Relaxed structures from a DFT study of the etch step (*O)3Si(OH) + HF(g) → (*O)2SiF(OH) + *OH (HF breaking the Si-O back bond) on α-cristobalite SiO2(101) with 4.9 single silanols per nm²

They can include metastable forms and reference structures, such as a clean host or a free molecule. Learned potentials proposed many of the starting structures, and made any amorphous part.

A slab (FH17O64Si32), relaxed in r2SCAN+rVV10 with the first 40 atoms held:
114
Lattice="12.8567 0 0 -2.0524 12.6918 0 0 0 22.5" pbc="T T F"
H 7.08 2.814 6
H 3.353 5.987 6
H -0.375 9.16 6
H 8.755 12.333 6
H 1.73 0.184 6.474
H 10.859 3.357 6.474
H 7.132 6.53 6.474
H 3.405 9.703 6.474
O 5.86 1.102 7.332
O 2.133 4.275 7.332
O 11.262 7.448 7.332
O 7.535 10.621 7.332
Si 6.589 2.542 7.355
Si 2.862 5.715 7.355
Si -0.866 8.888 7.355
Si 8.264 12.061 7.355
Si 2.254 0.295 7.843
O 9.267 0.518 7.774
Si 11.383 3.467 7.843
O 5.539 3.691 7.774
Si 7.656 6.64 7.843
O 1.812 6.864 7.774
Si 3.929 9.813 7.843
O 10.941 10.037 7.774
O 0 2.816 7.898
O 9.129 5.989 7.898
O 5.402 9.162 7.898
O 1.675 12.335 7.898
Si 5.232 0.017 8.345
O 2.383 1.84 8.29
Si 1.505 3.19 8.345
O 11.512 5.013 8.29
Si 10.634 6.363 8.345
O 7.785 8.186 8.29
Si 6.907 9.536 8.345
O 4.058 11.358 8.29
O 7.806 2.577 8.414
O 4.078 5.75 8.414
O 0.351 8.923 8.414
O 9.481 12.096 8.414
Si 9.109 1.721 8.848
Si 1.649 8.064 8.85
O 10.408 2.679 8.861
Si 5.378 4.892 8.851
O 6.678 5.851 8.864
O 2.953 9.019 8.866
Si 10.777 11.237 8.853
O -0.774 12.189 8.864
O 5.255 0.625 9.84
O 1.537 3.836 9.821
O 10.671 7.017 9.816
O 6.89 10.176 9.829
O 8.941 1.148 10.345
O 5.195 4.313 10.349
O 1.453 7.47 10.34
O 10.553 10.668 10.348
O 0.134 2.135 11.235
O 9.182 5.368 11.203
Si 4.609 0.407 11.301
Si 0.88 3.571 11.266
Si 9.988 6.77 11.251
O 5.454 8.56 11.311
Si 6.255 9.977 11.296
O 1.729 11.705 11.311
O 3.607 1.639 11.61
O -0.163 4.758 11.602
O 8.979 7.981 11.584
O 5.259 11.184 11.673
Si 9.434 1.395 11.869
Si 5.685 4.524 11.878
Si 1.917 7.672 11.876
Si 11.063 10.845 11.876
O -0.326 10.203 12.04
O 10.898 0.766 12.12
O 7.158 3.92 12.123
O 3.394 7.057 12.12
O 9.571 2.968 12.211
O 5.801 6.101 12.232
Si 8.703 4.319 12.348
O 2.049 9.234 12.254
O -1.653 12.404 12.277
O 5.76 0.428 12.433
Si 12.449 1.108 12.376
O 2.043 3.617 12.39
O 11.144 6.758 12.383
Si 4.932 7.446 12.356
O 7.445 9.972 12.385
Si 1.201 10.606 12.377
Si -0.399 5.886 12.743
Si 8.745 9.087 12.746
O 8.366 0.672 12.824
Si 3.366 2.76 12.754
O 4.635 3.763 12.842
O 0.875 6.883 12.828
O 10.031 10.062 12.848
Si 5.074 12.33 12.823
O -0.181 1.803 13.833
O 8.924 5.01 13.809
O 5.093 8.047 13.889
O 1.39 11.231 13.865
O 8.359 8.339 14.141
H 0.717 1.744 14.188
O 3.013 2.056 14.177
H 9.821 4.952 14.165
O -0.751 5.17 14.161
H 6.001 8.193 14.199
H -0.387 4.292 14.32
H 8.718 7.457 14.289
O 5.019 11.734 14.311
H 3.507 1.268 14.426
H 1.841 10.656 14.495
H 4.069 8.939 14.597
H 4.375 11.061 14.568
F 3.466 9.578 15.013

A slab (FH17O64Si32), relaxed in r2SCAN+rVV10 with the first 40 atoms held:
114
Lattice="12.8567 0 0 -2.0524 12.6918 0 0 0 22.5" pbc="T T F"
H 7.08 2.814 6
H 3.353 5.987 6
H -0.375 9.16 6
H 8.755 12.333 6
H 1.73 0.184 6.474
H 10.859 3.357 6.474
H 7.132 6.53 6.474
H 3.405 9.703 6.474
O 5.86 1.102 7.332
O 2.133 4.275 7.332
O 11.262 7.448 7.332
O 7.535 10.621 7.332
Si 6.589 2.542 7.355
Si 2.862 5.715 7.355
Si -0.866 8.888 7.355
Si 8.264 12.061 7.355
Si 2.254 0.295 7.843
O 9.267 0.518 7.774
Si 11.383 3.467 7.843
O 5.539 3.691 7.774
Si 7.656 6.64 7.843
O 1.812 6.864 7.774
Si 3.929 9.813 7.843
O 10.941 10.037 7.774
O 0 2.816 7.898
O 9.129 5.989 7.898
O 5.402 9.162 7.898
O 1.675 12.335 7.898
Si 5.232 0.017 8.345
O 2.383 1.84 8.29
Si 1.505 3.19 8.345
O 11.512 5.013 8.29
Si 10.634 6.363 8.345
O 7.785 8.186 8.29
Si 6.907 9.536 8.345
O 4.058 11.358 8.29
O 7.806 2.577 8.414
O 4.078 5.75 8.414
O 0.351 8.923 8.414
O 9.481 12.096 8.414
Si 5.384 4.898 8.844
Si 9.103 1.718 8.852
O 10.407 2.673 8.864
O 6.681 5.855 8.862
Si 1.65 8.068 8.851
O 2.954 9.02 8.862
Si 10.777 11.238 8.853
O -0.774 12.19 8.863
O 5.257 0.643 9.83
O 1.522 3.792 9.849
O 10.647 6.968 9.836
O 6.946 10.178 9.82
O 8.878 1.155 10.348
O 10.554 10.667 10.346
O 5.237 4.335 10.352
O 1.448 7.513 10.351
O 5.437 8.569 11.242
Si 4.58 0.416 11.271
O 0.028 2.149 11.263
Si 0.838 3.551 11.294
O 9.11 5.37 11.293
Si 9.976 6.75 11.282
Si 6.272 9.958 11.262
O 1.705 11.714 11.268
O 3.6 1.661 11.582
O -0.138 4.789 11.633
O 8.994 7.991 11.585
O 5.282 11.19 11.573
Si 9.368 1.347 11.88
Si 5.663 4.587 11.888
Si 1.932 7.715 11.884
Si 11.049 10.859 11.876
O 10.822 0.687 12.073
O 3.407 7.088 12.083
O -0.336 10.225 12.054
O 9.481 2.915 12.263
O 7.092 3.901 12.263
O 5.806 6.149 12.261
O 2.056 9.279 12.289
O -1.687 12.423 12.271
O 5.731 0.41 12.406
Si 12.352 1.093 12.38
Si 8.672 4.295 12.425
O 11.133 6.717 12.404
Si 4.938 7.511 12.366
O 7.421 9.938 12.396
Si 1.19 10.638 12.375
O 1.964 3.48 12.462
O 8.311 0.601 12.85
Si 3.372 2.752 12.759
O 4.566 3.843 12.807
Si -0.365 5.916 12.788
O 0.889 6.934 12.83
Si 8.749 9.085 12.758
O 10.02 10.077 12.847
Si 5.018 12.263 12.756
O 5.218 8.123 13.847
O 12.423 1.733 13.863
H 6.493 2.715 13.867
O 9.014 4.867 13.906
O 1.418 11.25 13.865
H 4.929 9.027 14.031
H 8.824 5.79 14.109
O 4.81 11.422 14.133
H 1.035 12.111 14.064
O 3.283 2.003 14.199
H 0.365 2.171 14.167
O 8.514 8.299 14.163
O -0.5 5.255 14.254
H 11.51 4.849 14.468
H 7.604 8.316 14.483
F 6.219 2.274 14.642
H 4.008 11.613 14.629
H 4.103 2.047 14.709

A slab (FH17O64Si32), relaxed in r2SCAN+rVV10 with the first 40 atoms held:
114
Lattice="12.8567 0 0 -2.0524 12.6918 0 0 0 22.5" pbc="T T F"
H 7.08 2.814 6
H 3.353 5.987 6
H -0.375 9.16 6
H 8.755 12.333 6
H 1.73 0.184 6.474
H 10.859 3.357 6.474
H 7.132 6.53 6.474
H 3.405 9.703 6.474
O 5.86 1.102 7.332
O 2.133 4.275 7.332
O 11.262 7.448 7.332
O 7.535 10.621 7.332
Si 6.589 2.542 7.355
Si 2.862 5.715 7.355
Si -0.866 8.888 7.355
Si 8.264 12.061 7.355
Si 2.254 0.295 7.843
O 9.267 0.518 7.774
Si 11.383 3.467 7.843
O 5.539 3.691 7.774
Si 7.656 6.64 7.843
O 1.812 6.864 7.774
Si 3.929 9.813 7.843
O 10.941 10.037 7.774
O 0 2.816 7.898
O 9.129 5.989 7.898
O 5.402 9.162 7.898
O 1.675 12.335 7.898
Si 5.232 0.017 8.345
O 2.383 1.84 8.29
Si 1.505 3.19 8.345
O 11.512 5.013 8.29
Si 10.634 6.363 8.345
O 7.785 8.186 8.29
Si 6.907 9.536 8.345
O 4.058 11.358 8.29
O 7.806 2.577 8.414
O 4.078 5.75 8.414
O 0.351 8.923 8.414
O 9.481 12.096 8.414
Si 5.381 4.894 8.847
Si 9.104 1.717 8.85
O 10.405 2.671 8.864
O 6.678 5.851 8.86
Si 1.65 8.064 8.852
O 2.951 9.022 8.861
Si 10.781 11.238 8.853
O -0.774 12.194 8.861
O 5.253 0.644 9.837
O 1.517 3.854 9.813
O 10.636 7.026 9.816
O 6.952 10.159 9.824
O 8.901 1.111 10.347
O 5.225 4.295 10.339
O 1.457 7.482 10.345
O 10.596 10.679 10.355
H 5.371 12.029 10.875
O -0.02 2.287 11.243
Si 0.807 3.677 11.245
Si 4.55 0.539 11.289
O 9.015 5.573 11.278
Si 9.925 6.912 11.255
Si 6.212 10.028 11.256
O 5.408 8.629 11.351
O 5.158 11.249 11.4
O 1.728 11.818 11.384
O 3.508 1.765 11.507
O -0.185 4.917 11.535
O 8.995 8.192 11.548
Si 9.382 1.512 11.854
Si 5.656 4.588 11.87
Si 1.912 7.738 11.881
Si 11.056 10.967 11.884
O 9.554 3.112 11.969
O 10.812 0.861 12.196
O 7.111 3.965 12.233
O 5.77 6.162 12.163
O 3.369 7.111 12.156
O 2.029 9.314 12.194
O -0.339 10.356 12.16
O -1.697 12.55 12.18
Si 8.667 4.409 12.346
O 5.685 0.726 12.41
Si 12.375 1.219 12.378
O 1.952 3.691 12.39
O 11.08 6.859 12.39
Si 4.912 7.512 12.418
O 7.364 10.101 12.391
Si 1.217 10.688 12.431
Si 3.297 2.85 12.702
Si -0.441 6.003 12.712
Si 8.703 9.268 12.732
O 4.58 3.835 12.816
O 0.825 7.001 12.832
O 8.283 0.956 12.886
O 9.976 10.259 12.858
Si 6.826 0.747 13.536
O -0.205 1.865 13.847
O 8.969 4.897 13.863
O 5.085 8.038 13.935
O 1.429 11.225 13.948
O 2.991 2.137 14.129
H 9.899 4.923 14.132
O -0.801 5.239 14.107
O 8.356 8.516 14.131
H 0.694 1.77 14.189
H 5.974 8.259 14.237
H -0.341 4.417 14.306
F 4.736 12.074 14.321
H 6.528 2.786 14.385
H 8.931 7.811 14.438
H 2.237 10.963 14.397
H 3.709 1.688 14.584
O 6.467 1.864 14.65

A slab (FH17O64Si32), relaxed in r2SCAN+rVV10 with the first 40 atoms held:
114
Lattice="12.8567 0 0 -2.0524 12.6918 0 0 0 22.5" pbc="T T F"
H 7.08 2.814 6
H 3.353 5.987 6
H -0.375 9.16 6
H 8.755 12.333 6
H 1.73 0.184 6.474
H 10.859 3.357 6.474
H 7.132 6.53 6.474
H 3.405 9.703 6.474
O 5.86 1.102 7.332
O 2.133 4.275 7.332
O 11.262 7.448 7.332
O 7.535 10.621 7.332
Si 6.589 2.542 7.355
Si 2.862 5.715 7.355
Si -0.866 8.888 7.355
Si 8.264 12.061 7.355
Si 2.254 0.295 7.843
O 9.267 0.518 7.774
Si 11.383 3.467 7.843
O 5.539 3.691 7.774
Si 7.656 6.64 7.843
O 1.812 6.864 7.774
Si 3.929 9.813 7.843
O 10.941 10.037 7.774
O 0 2.816 7.898
O 9.129 5.989 7.898
O 5.402 9.162 7.898
O 1.675 12.335 7.898
Si 5.232 0.017 8.345
O 2.383 1.84 8.29
Si 1.505 3.19 8.345
O 11.512 5.013 8.29
Si 10.634 6.363 8.345
O 7.785 8.186 8.29
Si 6.907 9.536 8.345
O 4.058 11.358 8.29
O 7.806 2.577 8.414
O 4.078 5.75 8.414
O 0.351 8.923 8.414
O 9.481 12.096 8.414
Si 10.777 11.239 8.85
Si 9.106 1.718 8.852
O 10.407 2.677 8.86
Si 5.378 4.891 8.854
O 6.681 5.843 8.863
Si 1.65 8.067 8.854
O 2.955 9.017 8.865
O -0.772 12.189 8.865
O 5.27 0.645 9.829
O 1.536 3.836 9.82
O 10.671 7.014 9.819
O 6.889 10.17 9.828
O 10.555 10.674 10.346
O 8.937 1.147 10.353
O 5.189 4.31 10.356
O 1.44 7.522 10.362
O 0.091 2.166 11.238
O 9.114 5.443 11.224
O 5.676 8.305 11.246
Si 4.606 0.425 11.272
Si 0.869 3.584 11.26
Si 9.985 6.808 11.257
Si 6.254 9.828 11.27
O 1.832 11.671 11.327
O 3.487 1.577 11.515
O -0.155 4.783 11.593
O 9.018 8.049 11.587
O 5.055 10.873 11.582
Si 9.43 1.446 11.864
Si 5.671 4.44 11.895
Si 1.937 7.687 11.896
Si 11.061 10.883 11.868
O -0.321 10.245 12.033
O 9.626 3.034 12.116
O 7.163 3.852 12.116
O 3.421 7.086 12.061
O 10.868 0.779 12.16
Si 8.696 4.333 12.329
O -1.656 12.445 12.253
O 5.716 0.616 12.416
Si 12.424 1.133 12.381
O 2.044 3.611 12.382
O 5.73 5.963 12.396
O 11.146 6.765 12.386
Si 4.973 7.389 12.387
O 2.023 9.236 12.361
O 7.423 9.983 12.383
Si 1.206 10.626 12.387
H 4.673 10.774 12.462
Si 3.315 2.664 12.703
Si -0.392 5.899 12.743
O 4.664 3.565 12.827
O 0.895 6.877 12.838
Si 8.748 9.141 12.754
O 8.341 0.838 12.876
O 10.025 10.133 12.858
Si 6.884 0.655 13.517
O -0.184 1.818 13.84
O 8.897 4.96 13.819
O 5.071 8.128 13.826
O 1.357 11.38 13.831
O 2.954 1.917 14.105
H 3.313 1.032 14.245
H 0.726 1.769 14.166
H 9.794 4.908 14.175
O -0.747 5.173 14.157
H 5.951 8.289 14.187
O 8.41 8.401 14.163
F 4.835 11.94 14.246
H -0.38 4.296 14.313
H 8.784 7.529 14.323
H 6.115 2.56 14.371
H 1.326 10.845 14.627
O 6.55 1.749 14.652

A slab (FH17O64Si32), relaxed in r2SCAN+rVV10 with the first 40 atoms held:
114
Lattice="12.8567 0 0 -2.0524 12.6918 0 0 0 22.5" pbc="T T F"
H 7.08 2.814 6
H 3.353 5.987 6
H -0.375 9.16 6
H 8.755 12.333 6
H 1.73 0.184 6.474
H 10.859 3.357 6.474
H 7.132 6.53 6.474
H 3.405 9.703 6.474
O 5.86 1.102 7.332
O 2.133 4.275 7.332
O 11.262 7.448 7.332
O 7.535 10.621 7.332
Si 6.589 2.542 7.355
Si 2.862 5.715 7.355
Si -0.866 8.888 7.355
Si 8.264 12.061 7.355
Si 2.254 0.295 7.843
O 9.267 0.518 7.774
Si 11.383 3.467 7.843
O 5.539 3.691 7.774
Si 7.656 6.64 7.843
O 1.812 6.864 7.774
Si 3.929 9.813 7.843
O 10.941 10.037 7.774
O 0 2.816 7.898
O 9.129 5.989 7.898
O 5.402 9.162 7.898
O 1.675 12.335 7.898
Si 5.232 0.017 8.345
O 2.383 1.84 8.29
Si 1.505 3.19 8.345
O 11.512 5.013 8.29
Si 10.634 6.363 8.345
O 7.785 8.186 8.29
Si 6.907 9.536 8.345
O 4.058 11.358 8.29
O 7.806 2.577 8.414
O 4.078 5.75 8.414
O 0.351 8.923 8.414
O 9.481 12.096 8.414
Si 5.379 4.894 8.847
Si 10.779 11.238 8.848
Si 9.105 1.716 8.851
O 10.406 2.671 8.864
O 6.679 5.85 8.862
Si 1.649 8.066 8.854
O 2.952 9.021 8.862
O -0.772 12.191 8.862
O 5.266 0.629 9.843
O 1.534 3.852 9.814
O 10.628 7.022 9.818
O 6.974 10.15 9.826
O 8.906 1.104 10.345
O 5.205 4.309 10.342
O 10.567 10.675 10.342
O 1.447 7.51 10.356
H 5.406 12 10.879
O 0.03 2.24 11.223
Si 0.837 3.642 11.248
Si 4.597 0.501 11.31
O 9.058 5.544 11.308
Si 9.95 6.895 11.276
O 5.42 8.614 11.343
Si 6.251 10.002 11.262
O 5.199 11.225 11.413
O 1.794 11.768 11.407
O 3.542 1.712 11.543
O -0.166 4.866 11.555
O 9.007 8.162 11.587
Si 9.417 1.486 11.848
Si 5.67 4.557 11.872
Si 1.92 7.715 11.892
Si 11.068 10.934 11.859
O 9.585 3.083 11.983
O 3.391 7.092 12.111
O -0.326 10.283 12.058
O 10.852 0.824 12.154
O 7.127 3.914 12.164
O 5.786 6.127 12.213
O -1.648 12.511 12.18
Si 8.674 4.369 12.348
O 2.03 9.277 12.298
O 5.743 0.687 12.418
Si 12.413 1.179 12.358
O 1.984 3.648 12.392
O 11.133 6.842 12.378
Si 4.933 7.484 12.395
O 7.387 10.05 12.408
Si 1.203 10.66 12.421
Si 3.326 2.81 12.722
Si -0.418 5.96 12.726
O 4.605 3.799 12.825
O 0.866 6.941 12.845
Si 8.744 9.241 12.779
O 8.339 0.914 12.893
O 10.01 10.245 12.861
Si 6.889 0.659 13.54
O -0.19 1.833 13.828
O 8.868 4.815 13.89
O 5.23 7.979 13.917
O 1.359 11.315 13.901
O -0.778 5.211 14.124
H 0.708 1.756 14.176
O 3.014 2.112 14.155
H 9.759 5.03 14.196
O 8.6 8.537 14.225
H 4.922 8.851 14.181
H -0.395 4.342 14.285
F 4.831 11.954 14.27
H 7.755 8.123 14.427
H 6.672 2.661 14.513
H 3.719 1.62 14.587
O 6.53 1.729 14.701
H 1.082 10.801 14.661

A slab (FH17O64Si32), relaxed in r2SCAN+rVV10 with the first 40 atoms held:
114
Lattice="12.8567 0 0 -2.0524 12.6918 0 0 0 22.5" pbc="T T F"
H 7.08 2.814 6
H 3.353 5.987 6
H -0.375 9.16 6
H 8.755 12.333 6
H 1.73 0.184 6.474
H 10.859 3.357 6.474
H 7.132 6.53 6.474
H 3.405 9.703 6.474
O 5.86 1.102 7.332
O 2.133 4.275 7.332
O 11.262 7.448 7.332
O 7.535 10.621 7.332
Si 6.589 2.542 7.355
Si 2.862 5.715 7.355
Si -0.866 8.888 7.355
Si 8.264 12.061 7.355
Si 2.254 0.294 7.843
O 9.266 0.518 7.774
Si 11.383 3.467 7.843
O 5.539 3.691 7.774
Si 7.656 6.64 7.843
O 1.812 6.864 7.774
Si 3.929 9.813 7.843
O 10.942 10.037 7.774
O 0 2.816 7.898
O 9.129 5.989 7.898
O 5.402 9.162 7.898
O 1.675 12.335 7.898
Si 5.232 0.017 8.345
O 2.383 1.84 8.29
Si 1.505 3.19 8.345
O 11.512 5.013 8.29
Si 10.634 6.363 8.345
O 7.785 8.186 8.29
Si 6.907 9.536 8.345
O 4.058 11.358 8.29
O 7.806 2.577 8.414
O 4.078 5.75 8.414
O 0.351 8.923 8.414
O 9.48 12.096 8.414
Si 9.106 1.717 8.853
O 10.407 2.676 8.861
Si 5.378 4.891 8.854
O 6.681 5.843 8.864
Si 1.65 8.067 8.854
O 2.955 9.017 8.865
Si 10.777 11.239 8.85
O -0.772 12.189 8.865
O 5.267 0.647 9.828
O 1.537 3.838 9.82
O 10.668 7.014 9.819
O 6.891 10.172 9.828
O 10.56 10.674 10.346
O 8.936 1.143 10.352
O 5.192 4.311 10.357
O 1.44 7.519 10.36
O 0.092 2.17 11.239
O 9.116 5.446 11.233
O 5.677 8.31 11.248
Si 4.607 0.429 11.274
Si 0.87 3.588 11.26
Si 9.985 6.812 11.26
Si 6.256 9.833 11.27
O 1.832 11.676 11.33
O 3.49 1.581 11.522
O -0.154 4.787 11.594
O 9.02 8.053 11.593
O 5.057 10.877 11.578
Si 9.433 1.443 11.862
Si 5.676 4.443 11.895
Si 1.942 7.684 11.891
Si 11.068 10.885 11.868
O -0.315 10.246 12.036
O 9.629 3.031 12.108
O 7.166 3.851 12.12
O 3.425 7.08 12.053
O 10.872 0.776 12.155
O -1.649 12.448 12.248
Si 8.701 4.33 12.333
O 5.721 0.619 12.413
Si 12.427 1.133 12.379
O 2.045 3.616 12.381
O 5.738 5.967 12.394
O 11.15 6.771 12.387
Si 4.975 7.389 12.385
O 2.033 9.235 12.352
O 7.425 9.989 12.382
Si 1.214 10.624 12.389
H 4.662 10.771 12.452
Si 3.317 2.672 12.706
Si -0.389 5.904 12.743
O 4.666 3.572 12.829
O 0.9 6.879 12.838
Si 8.75 9.149 12.756
O 8.347 0.836 12.877
O 10.03 10.139 12.857
Si 6.889 0.654 13.516
O -0.185 1.814 13.84
O 8.904 4.943 13.826
O 5.064 8.126 13.826
O 1.371 11.362 13.839
O 2.952 1.936 14.113
H 0.724 1.762 14.17
H 9.805 4.901 14.175
O -0.746 5.181 14.158
H 5.941 8.293 14.191
O 8.409 8.421 14.169
F 4.833 11.939 14.245
H 3.34 1.069 14.28
H -0.366 4.312 14.324
H 6.143 2.569 14.37
H 8.814 7.569 14.356
H 1.428 10.81 14.622
O 6.552 1.746 14.653
